Relaxed structures from a DFT study of these cases:
- a 2-atom Pd cluster on Si(111), with one CH3 on each top Si atom
- a single Pd adatom on Si(111), with one CH3 on each top Si atom
- a 3-atom Pd cluster on Si(111), with one CH3 on each top Si atom
- a 4-atom Pd cluster on Si(111), with one CH3 on each top Si atom
- a 5-atom Pd cluster on Si(111), with one CH3 on each top Si atom
- a 6-atom Pd cluster on Si(111), with one CH3 on each top Si atom

They can include metastable forms and reference structures, such as a clean host or a free molecule. Learned potentials proposed many of the starting structures, and made any amorphous part.

A slab (C9H36Pd6Si54, net moment 2 μB), relaxed in r2SCAN+rVV10 with the first 27 atoms held:
105
Lattice="11.531 0 0 -5.7655 9.9861 0 0 0 29.4" pbc="T T F"
H 1.919 1.111 2
H 5.762 1.111 2
H 9.606 1.111 2
H -0.003 4.44 2
H 3.841 4.44 2
H 7.684 4.44 2
H -1.925 7.769 2
H 1.919 7.769 2
H 5.762 7.769 2
Si 1.919 1.111 3.496
Si 5.762 1.111 3.496
Si 9.606 1.111 3.496
Si -0.003 4.44 3.496
Si 3.841 4.44 3.496
Si 7.684 4.44 3.496
Si -1.925 7.769 3.496
Si 1.919 7.769 3.496
Si 5.762 7.769 3.496
Si 3.841 0.002 4.28
Si 7.684 0.002 4.28
Si 11.528 0.002 4.28
Si 1.919 3.33 4.28
Si 5.762 3.33 4.28
Si 9.606 3.33 4.28
Si -0.003 6.659 4.28
Si 3.841 6.659 4.28
Si 7.684 6.659 4.28
Si 3.831 0.013 6.632
Si 7.693 0.022 6.63
Si 11.524 0.004 6.62
Si 1.925 3.313 6.631
Si 9.599 3.32 6.63
Si 0.005 6.654 6.585
Si 3.85 6.662 6.632
Si 7.66 6.659 6.633
Si 5.76 3.332 6.662
Si -1.917 5.561 7.334
Si 0.001 8.866 7.331
Si -0.006 2.214 7.415
Si 1.917 5.544 7.362
Si -3.859 8.882 7.409
Si 3.843 8.886 7.414
Si 3.842 2.222 7.473
Si 7.685 2.23 7.477
Si 5.749 5.546 7.477
Si -1.867 5.591 9.647
Si 0.002 8.813 9.643
Si 1.88 5.562 9.689
Si 0 2.204 9.765
Si 3.799 2.194 9.847
Si -3.867 8.885 9.755
Si 3.851 8.886 9.763
Si 7.737 2.208 9.852
Si 5.749 5.598 9.852
Si -0.014 4.432 10.507
Si -1.93 7.786 10.493
Si 1.927 7.764 10.505
Si 5.776 0.946 10.552
Si 1.896 1.089 10.609
Si 9.636 1.097 10.617
Si 7.818 4.559 10.569
Si 5.756 7.8 10.61
Si 3.692 4.496 10.663
Pd 5.767 3.332 10.903
C 5.795 0.423 12.385
C -0.083 4.362 12.407
C 8.196 4.92 12.397
C 2.02 7.76 12.404
C -2.001 7.894 12.39
C 1.845 1.07 12.516
C 9.662 1.112 12.532
C 3.212 4.674 12.521
C 5.709 7.832 12.517
H 0.027 9.335 12.526
H -2.37 5.383 12.576
H -0.967 3.814 12.728
H 2.283 5.215 12.658
H 2.953 7.295 12.721
H -2.08 8.938 12.691
H 4.841 0.822 12.825
H 0.784 3.84 12.805
H 7.463 5.644 12.824
H -2.885 7.386 12.764
H 2.011 8.774 12.799
H 1.409 0.145 12.893
H 8.989 0.354 12.94
H 6.701 0.856 12.855
H 10.66 0.946 12.937
H 1.247 1.897 12.898
H 9.321 2.122 12.863
H 3.101 3.641 12.928
H -0.117 5.353 12.867
H 5.309 6.893 12.91
H 1.194 7.218 12.87
H -1.131 7.463 12.889
H 6.703 7.957 12.947
H 5.082 8.644 12.886
H 2.843 1.172 12.953
H 8.238 3.966 13.009
H 4.025 5.217 13.038
Pd 6.324 4.152 13.548
Pd 5.511 1.659 14.392
Pd 8.055 2.262 14.426
Pd 4.106 3.855 14.69
Pd 6.261 3.386 16.073

A slab (C9H36Pd6Si54, net moment 1 μB), relaxed in r2SCAN+rVV10 with the first 27 atoms held:
105
Lattice="11.531 0 0 -5.7655 9.9861 0 0 0 29.4" pbc="T T F"
H 1.919 1.111 2
H 5.762 1.111 2
H 9.606 1.111 2
H -0.003 4.44 2
H 3.841 4.44 2
H 7.684 4.44 2
H -1.925 7.769 2
H 1.919 7.769 2
H 5.762 7.769 2
Si 1.919 1.111 3.496
Si 5.762 1.111 3.496
Si 9.606 1.111 3.496
Si -0.003 4.44 3.496
Si 3.841 4.44 3.496
Si 7.684 4.44 3.496
Si -1.925 7.769 3.496
Si 1.919 7.769 3.496
Si 5.762 7.769 3.496
Si 3.841 0.002 4.28
Si 7.684 0.002 4.28
Si 11.528 0.002 4.28
Si 1.919 3.33 4.28
Si 5.762 3.33 4.28
Si 9.606 3.33 4.28
Si -0.003 6.659 4.28
Si 3.841 6.659 4.28
Si 7.684 6.659 4.28
Si 3.829 0.007 6.614
Si -1.911 3.339 6.636
Si 1.918 3.339 6.622
Si 5.787 3.313 6.607
Si -3.834 6.664 6.63
Si -0.026 6.659 6.631
Si 3.829 6.678 6.617
Si 1.918 9.97 6.642
Si 11.501 0.002 6.661
Si 5.753 5.545 7.323
Si 0.006 2.233 7.436
Si 3.851 2.232 7.368
Si 7.713 2.204 7.405
Si 1.911 5.569 7.386
Si -3.856 8.891 7.408
Si -0.027 8.88 7.401
Si -1.931 5.546 7.473
Si 3.814 8.866 7.518
Si 5.779 5.466 9.627
Si 7.713 2.21 9.744
Si 3.915 2.255 9.695
Si 1.93 5.594 9.717
Si -3.821 8.91 9.748
Si -0.058 8.898 9.74
Si 0.068 2.32 9.782
Si -1.942 5.558 9.854
Si 3.863 8.587 9.899
Si 5.79 1.122 10.537
Si 7.626 4.406 10.527
Si 3.834 4.467 10.501
Si 2.054 1.214 10.607
Si 0.043 4.504 10.6
Si 5.868 7.571 10.578
Si -1.965 7.798 10.606
Pd 11.434 0.069 10.666
Si 1.759 7.78 10.682
Si 9.56 1.522 10.979
Pd 3.338 9.43 12.015
C 5.78 1.077 12.434
C 3.738 4.44 12.397
C 7.241 4.352 12.397
H 0.206 6.815 12.367
C 6.132 7.256 12.428
C 1.084 7.452 12.43
C 2.285 1.242 12.506
H -1.998 3.598 12.471
C 0.311 4.463 12.49
C -2.097 7.832 12.513
C 9.552 2.52 12.594
H 6.285 4.824 12.579
H 7.024 6.667 12.608
H 7.168 3.323 12.731
H 2.861 3.872 12.7
H 1.219 4.993 12.747
H 5.021 0.385 12.8
H 6.756 0.732 12.807
H 3.233 1.658 12.846
H 0.418 3.438 12.831
H 3.636 5.45 12.805
H -3.08 8.181 12.819
H 0.72 8.42 12.836
H 2.264 0.209 12.923
H 5.571 2.052 12.873
H 4.602 3.97 12.861
H 5.271 6.721 12.874
H -1.961 6.834 12.936
H 6.294 8.245 12.922
H 1.513 1.875 13.008
H 7.983 4.851 13.022
H -1.361 8.483 12.977
H -0.506 4.908 13.058
H 1.809 6.962 13.114
H -1.071 2.249 13.155
H 8.673 2.234 13.195
Pd 0.288 0.347 13.417
Pd 4.624 8.281 14.182
Pd 2.087 8.666 14.272
Pd 9.439 0.641 14.466

A slab (C9H36Pd6Si54, net moment 1.7 μB), relaxed in PBEsol with the first 27 atoms held:
105
Lattice="11.531 0 0 -5.7655 9.9861 0 0 0 29.4" pbc="T T F"
H 1.919 1.111 2
H 5.762 1.111 2
H 9.606 1.111 2
H -0.003 4.44 2
H 3.841 4.44 2
H 7.684 4.44 2
H -1.925 7.769 2
H 1.919 7.769 2
H 5.762 7.769 2
Si 1.919 1.111 3.496
Si 5.762 1.111 3.496
Si 9.606 1.111 3.496
Si -0.003 4.44 3.496
Si 3.841 4.44 3.496
Si 7.684 4.44 3.496
Si -1.925 7.769 3.496
Si 1.919 7.769 3.496
Si 5.762 7.769 3.496
Si 3.841 0.002 4.28
Si 7.684 0.002 4.28
Si 11.528 0.002 4.28
Si 1.919 3.33 4.28
Si 5.762 3.33 4.28
Si 9.606 3.33 4.28
Si -0.003 6.659 4.28
Si 3.841 6.659 4.28
Si 7.684 6.659 4.28
Si 3.83 0.018 6.629
Si 7.694 0.025 6.627
Si 11.524 0.01 6.619
Si 1.925 3.315 6.63
Si 9.596 3.32 6.627
Si 0.011 6.651 6.584
Si 3.853 6.668 6.63
Si 7.657 6.662 6.631
Si 5.76 3.334 6.658
Si -1.917 5.563 7.322
Si 0 8.866 7.317
Si -0.009 2.221 7.416
Si 1.925 5.546 7.365
Si -3.859 8.888 7.402
Si 3.843 8.894 7.414
Si 3.841 2.229 7.475
Si 7.682 2.231 7.477
Si 5.746 5.55 7.475
Si -1.859 5.592 9.632
Si 0.001 8.8 9.626
Si 1.89 5.56 9.695
Si -3.867 8.897 9.745
Si -0.006 2.209 9.767
Si 3.804 2.204 9.845
Si 7.723 2.211 9.848
Si 5.746 5.603 9.847
Si 3.848 8.9 9.764
Si 5.76 0.938 10.545
Si -0.01 4.442 10.507
Si -1.938 7.787 10.486
Si 1.929 7.771 10.505
Si 1.894 1.105 10.609
Si 9.625 1.115 10.635
Si 7.809 4.576 10.557
Si 5.756 7.814 10.602
Si 3.703 4.518 10.712
Pd 5.761 3.323 10.887
C 5.745 0.373 12.353
C -0.056 4.427 12.406
C 8.177 4.918 12.379
C 2.022 7.795 12.402
C -2.019 7.874 12.381
C 1.819 1.09 12.512
C 9.669 1.157 12.546
C 5.722 7.851 12.506
H -0.02 9.27 12.47
C 3.247 4.713 12.567
H -2.376 5.369 12.583
H 2.318 5.274 12.719
H -2.902 7.332 12.742
H 2.963 7.325 12.725
H -2.124 8.921 12.7
H 4.747 0.75 12.782
H 6.673 0.806 12.846
H -0.956 3.91 12.77
H 0.816 3.896 12.81
H -0.059 5.445 12.829
H 7.435 5.651 12.83
H 2.02 8.827 12.781
H 1.353 0.165 12.883
H 1.221 1.937 12.881
H 9.554 2.235 12.861
H 5.308 6.91 12.906
H 1.187 7.261 12.882
H -1.134 7.451 12.882
H 6.733 7.96 12.927
H 5.105 8.682 12.879
H 8.846 0.536 12.984
H 10.626 0.8 12.954
H 2.82 1.178 12.973
H 3.125 3.657 12.974
H 8.234 3.914 12.982
H 4.102 5.248 13.064
Pd 6.407 4.125 13.467
Pd 5.479 1.643 14.215
Pd 8.055 2.132 14.184
Pd 4.184 3.864 14.603
Pd 6.325 3.23 15.954

A slab (C9H36Pd6Si54, net moment 1.7 μB), relaxed in rev-vdW-DF2 with the first 27 atoms held:
105
Lattice="11.531 0 0 -5.7655 9.9861 0 0 0 29.4" pbc="T T F"
H 1.919 1.111 2
H 5.762 1.111 2
H 9.606 1.111 2
H -0.003 4.44 2
H 3.841 4.44 2
H 7.684 4.44 2
H -1.925 7.769 2
H 1.919 7.769 2
H 5.762 7.769 2
Si 1.919 1.111 3.496
Si 5.762 1.111 3.496
Si 9.606 1.111 3.496
Si -0.003 4.44 3.496
Si 3.841 4.44 3.496
Si 7.684 4.44 3.496
Si -1.925 7.769 3.496
Si 1.919 7.769 3.496
Si 5.762 7.769 3.496
Si 3.841 0.002 4.28
Si 7.684 0.002 4.28
Si 11.528 0.002 4.28
Si 1.919 3.33 4.28
Si 5.762 3.33 4.28
Si 9.606 3.33 4.28
Si -0.003 6.659 4.28
Si 3.841 6.659 4.28
Si 7.684 6.659 4.28
Si 3.832 0.015 6.64
Si 7.695 0.019 6.637
Si 11.526 0.003 6.628
Si 1.927 3.311 6.641
Si 9.6 3.319 6.638
Si 0.004 6.655 6.597
Si 3.852 6.66 6.64
Si 7.661 6.659 6.641
Si 5.761 3.331 6.668
Si -0.005 2.215 7.434
Si 1.917 5.544 7.38
Si -1.919 5.56 7.355
Si -3.855 8.883 7.426
Si 0.001 8.871 7.357
Si 3.845 8.884 7.429
Si 3.846 2.223 7.496
Si 7.683 2.227 7.49
Si 5.751 5.545 7.495
Si -1.864 5.587 9.677
Si 1.878 5.556 9.715
Si 0.005 8.81 9.681
Si -0.002 2.203 9.791
Si -3.86 8.891 9.779
Si 3.85 8.892 9.784
Si 3.817 2.19 9.877
Si 7.727 2.207 9.867
Si 5.75 5.598 9.875
Si -0.014 4.431 10.546
Si -1.93 7.785 10.531
Si 1.933 7.762 10.54
Si 5.787 0.939 10.63
Si 1.902 1.101 10.641
Si 7.824 4.558 10.614
Si 5.761 7.807 10.633
Si 9.63 1.105 10.652
Si 3.694 4.511 10.709
Pd 5.763 3.329 10.953
C 2.013 7.775 12.447
C -1.998 7.871 12.438
C 5.817 0.431 12.476
C -0.102 4.364 12.453
C 8.14 4.811 12.474
C 5.736 7.829 12.543
C 1.865 1.068 12.555
C 9.661 1.067 12.576
C 3.243 4.7 12.57
H 0.013 9.338 12.624
H 2.317 5.255 12.732
H -2.512 5.407 12.735
H -0.98 3.782 12.762
H -2.882 7.344 12.812
H 2.948 7.311 12.781
H 2.002 8.802 12.829
H -2.087 8.915 12.761
H 9.37 0.075 12.947
H 1.355 0.172 12.931
H 6.728 0.845 12.947
H 4.884 0.887 12.915
H 0.784 3.87 12.868
H -0.176 5.362 12.909
H 7.269 5.369 12.937
H 5.062 7.054 12.934
H 1.177 7.232 12.913
H -1.113 7.435 12.925
H 5.393 8.798 12.928
H 2.88 1.083 12.981
H 10.662 1.295 12.965
H 8.944 1.802 13.003
H 1.343 1.947 12.955
H 3.121 3.651 12.973
H 8.32 3.826 12.99
H 6.732 7.636 12.962
H 4.091 5.229 13.067
Pd 6.454 3.744 13.707
Pd 5.42 1.552 14.657
Pd 4.078 3.845 14.689
Pd 7.95 2.134 15.15
Pd 5.925 3.251 16.457
